Relaxed point defects in YTa3N6 (P21/m)

Each is one defect in a periodic cell, named by the atoms that it adds and removes. Nearby atoms may have rearranged, and its site needn't be the most stable one. Unless it was free, the lattice is the bulk crystal's, which may come from another functional.

Te in place of one Y atom (N48Ta24TeY7, charge +1), loosely relaxed in r2SCAN:
80
Lattice="-5.8451 0 -8.4467 8.5313 -6.3016 0.0018 -8.5313 -6.3016 -0.0018" pbc="T T T"
Ta -8.593 -8.601 -8.362
Ta -8.59 -5.498 -8.358
Ta -0.156 -5.505 -8.369
Ta -8.592 -2.405 -8.351
N -7.061 -10.345 -8.068
N 1.473 -7.02 -8.067
N -7.169 -7.095 -8.03
N -7.163 -3.967 -8.03
N -10.641 -5.517 -7.685
N -2.062 -8.675 -7.601
N -2.11 -5.519 -7.622
N -2.058 -2.37 -7.605
Te -5.84 -11.83 -7.224
Y -5.738 -5.526 -6.78
Y -5.758 -8.709 -6.732
Y -5.753 -2.347 -6.717
N -3.863 -10.226 -6.472
N -3.858 -0.802 -6.468
N -3.883 -7.089 -6.434
N -3.88 -3.937 -6.431
N -8.518 -8.689 -6.196
N 0.027 -8.642 -6.205
N -8.665 -5.509 -6.184
N -0.13 -5.513 -6.177
Ta -2.677 -8.68 -5.653
Ta -11.175 -5.533 -5.707
Ta -2.621 -5.533 -5.663
Ta -2.662 -2.39 -5.663
Ta -8.361 -7.052 -4.98
N -6.302 -7.066 -4.968
Ta -8.349 -3.881 -4.973
N -6.299 -3.949 -4.953
N -6.291 -10.187 -4.888
N 2.23 -7.147 -4.897
Ta 0.188 -7.032 -4.939
Ta 0.2 -3.907 -4.929
N -1.867 -10.225 -4.528
N -10.399 -7.103 -4.527
N -1.854 -7.101 -4.516
N -1.852 -3.932 -4.508
N -3.995 -8.655 -3.877
N -3.975 -5.524 -3.877
N 4.572 -5.521 -3.934
N -3.997 -2.396 -3.883
Ta 2.539 -5.565 -3.631
N 0.436 -8.697 -3.461
Ta -6.053 -5.564 -3.514
N -8.108 -5.541 -3.485
N 0.457 -5.544 -3.469
N 0.436 -2.392 -3.454
Ta -6.038 -8.727 -3.413
Ta 2.489 -8.699 -3.408
Ta -3.215 -10.239 -2.76
Ta -3.165 -7.068 -2.782
Ta 5.304 -7.074 -2.76
Ta -3.164 -3.927 -2.784
N 2.803 -7.071 -2.255
N -5.89 -7.063 -2.207
N -5.877 -3.991 -2.203
N 2.786 -3.982 -2.238
N -1.999 -11.832 -1.99
N -1.944 -5.532 -1.969
N -1.949 -2.373 -1.954
N -1.947 -8.688 -1.95
Y -0.087 -10.239 -1.725
Y -8.619 -7.113 -1.742
Y -0.079 -7.089 -1.64
Y -0.077 -3.954 -1.635
N -3.746 -10.234 -0.785
N -3.766 -7.119 -0.832
N 4.789 -7.113 -0.776
N -3.758 -3.918 -0.826
N 1.315 -8.636 -0.391
N -7.34 -5.531 -0.366
N 1.313 -5.518 -0.387
N 1.313 -2.389 -0.382
Ta 2.789 -10.198 -0.077
Ta -5.762 -7.173 -0.082
Ta 2.734 -7.104 -0.085
Ta 2.738 -3.964 -0.089
